Relaxed crystal structures

PbTaF7 (P21/m), relaxed in r2SCAN:
{"group": "P2_1/m", "cell": {"a": 4.9, "b": 7.319, "c": 6.79, "beta": 93.93}, "sites": [["Pb", "2e", 0.0147, 0.25, 0.3186], ["Ta", "2e", 0.4638, 0.25, 0.7841], ["F", "2e", 0.1613, 0.25, 0.9488], ["F", "2e", 0.5936, 0.25, 0.5118], ["F", "2e", 0.638, 0.25, 0.0543], ["F", "4f", 0.1968, 0.0774, 0.6403], ["F", "4f", 0.3264, 0.5303, 0.2097]]}

AgTaF6 (P42/mcm), relaxed in r2SCAN:
{"group": "P4_2/mcm", "cell": {"a": 5.007, "c": 9.383}, "sites": [["Ta", "2a", 0, 0, 0], ["Ag", "2d", 0.5, 0.5, 0.25], ["F", "4i", 0.2697, 0.2697, 0], ["F", "8o", 0.192, 0.192, 0.3575]]}

PbTaF7 (P-1), relaxed in r2SCAN:
{"group": "P-1", "cell": {"a": 4.765, "b": 7.733, "c": 7.424, "alpha": 105.5, "beta": 90.54, "gamma": 102.81}, "sites": [["Pb", "2i", 0.3439, 0.1982, 0.1403], ["Ta", "2i", 0.1416, 0.7177, 0.3175], ["F", "2i", 0.7779, 0.0887, 0.0646], ["F", "2i", 0.3755, 0.9537, 0.3118], ["F", "2i", 0.4418, 0.6655, 0.4478], ["F", "2i", 0.2927, 0.6103, 0.0864], ["F", "2i", 0.9059, 0.48, 0.2978], ["F", "2i", 0.8458, 0.7725, 0.1802], ["F", "2i", 1.0063, 0.8238, 0.5506]]}

PbTaF7 (P21), relaxed in r2SCAN:
{"group": "P2_1", "cell": {"a": 6.867, "b": 5.517, "c": 8.731, "beta": 102.51}, "sites": [["Pb", "2a", 0.1487, 0.25, 0.1654], ["Ta", "2a", 0.3033, 0.2269, 0.7213], ["F", "2a", 0.9187, 0.1173, 0.9517], ["F", "2a", 0.3437, 0.2198, 0.9469], ["F", "2a", 0.2566, 0.2301, 0.4998], ["F", "2a", 0.4787, 0.4946, 0.7381], ["F", "2a", 0.1317, 0.9502, 0.7164], ["F", "2a", 0.5246, 0.015, 0.7315], ["F", "2a", 0.08, 0.4345, 0.7128]]}

SrTaF7 (P21), relaxed in r2SCAN:
{"group": "P2_1", "cell": {"a": 6.772, "b": 5.218, "c": 8.45, "beta": 104.03}, "sites": [["Sr", "2a", 0.1471, 0.25, 0.1651], ["Ta", "2a", 0.3106, 0.2408, 0.7146], ["F", "2a", 0.8955, 0.2125, 0.9208], ["F", "2a", 0.3536, 0.23, 0.9468], ["F", "2a", 0.2602, 0.2505, 0.4828], ["F", "2a", 0.5223, 0.4854, 0.7312], ["F", "2a", 0.1026, 0.9902, 0.6956], ["F", "2a", 0.5092, -0.0193, 0.7247], ["F", "2a", 0.1119, 0.5, 0.71]]}

ZnTaF7 (Imma), relaxed in r2SCAN:
{"group": "Imma", "cell": {"a": 7.243, "b": 11.327, "c": 7.192}, "sites": [["Ta", "4a", 0, 0, 0], ["Zn", "4c", 0.25, 0.25, 0.25], ["F", "4e", 0, 0.25, 0.3237], ["F", "8h", 0, 0.9548, 0.2506], ["F", "16j", 0.1862, 0.1166, 0.0537]]}

CdTaF7 (Imma), relaxed in r2SCAN:
{"group": "Imma", "cell": {"a": 8.004, "b": 12.073, "c": 6.907}, "sites": [["Ta", "4a", 0, 0, 0], ["Cd", "4c", 0.25, 0.25, 0.25], ["F", "4e", 0, 0.25, 0.3375], ["F", "8h", 0, 0.9738, 0.2676], ["F", "16j", 0.1691, 0.1117, 0.0349]]}

CdTaF7 (Cmcm), relaxed in r2SCAN:
{"group": "Cmcm", "cell": {"a": 6.736, "b": 10.68, "c": 8.449}, "sites": [["Ta", "4c", 0, 0.6966, 0.25], ["Cd", "4c", 0, 0.303, 0.25], ["F", "4c", 0, 0.5127, 0.25], ["F", "8g", 0.2811, 0.6417, 0.25], ["F", "8g", 0.1719, 0.8464, 0.25], ["F", "8f", 0, 0.6965, 0.0222]]}

HgTaF7 (Cmcm), relaxed in r2SCAN:
{"group": "Cmcm", "cell": {"a": 6.771, "b": 10.937, "c": 8.761}, "sites": [["Ta", "4c", 0, 0.6909, 0.25], ["Hg", "4c", 0, 0.2994, 0.25], ["F", "4c", 0, 0.5121, 0.25], ["F", "8g", 0.2796, 0.6377, 0.25], ["F", "8g", 0.1715, 0.8394, 0.25], ["F", "8f", 0, 0.6939, 0.0316]]}

PbTaF7 (C2/c), relaxed in r2SCAN:
{"group": "C2/c", "cell": {"a": 7.168, "b": 10.672, "c": 8.473, "beta": 104.17}, "sites": [["Ta", "4e", 0, 0.6976, 0.25], ["Pb", "4e", 0, 0.2955, 0.25], ["F", "4e", 0, 0.509, 0.25], ["F", "8f", 0.257, 0.6598, 0.3773], ["F", "8f", 0.1475, 0.8434, 0.2096], ["F", "8f", 0.9313, 0.6569, 0.4549]]}
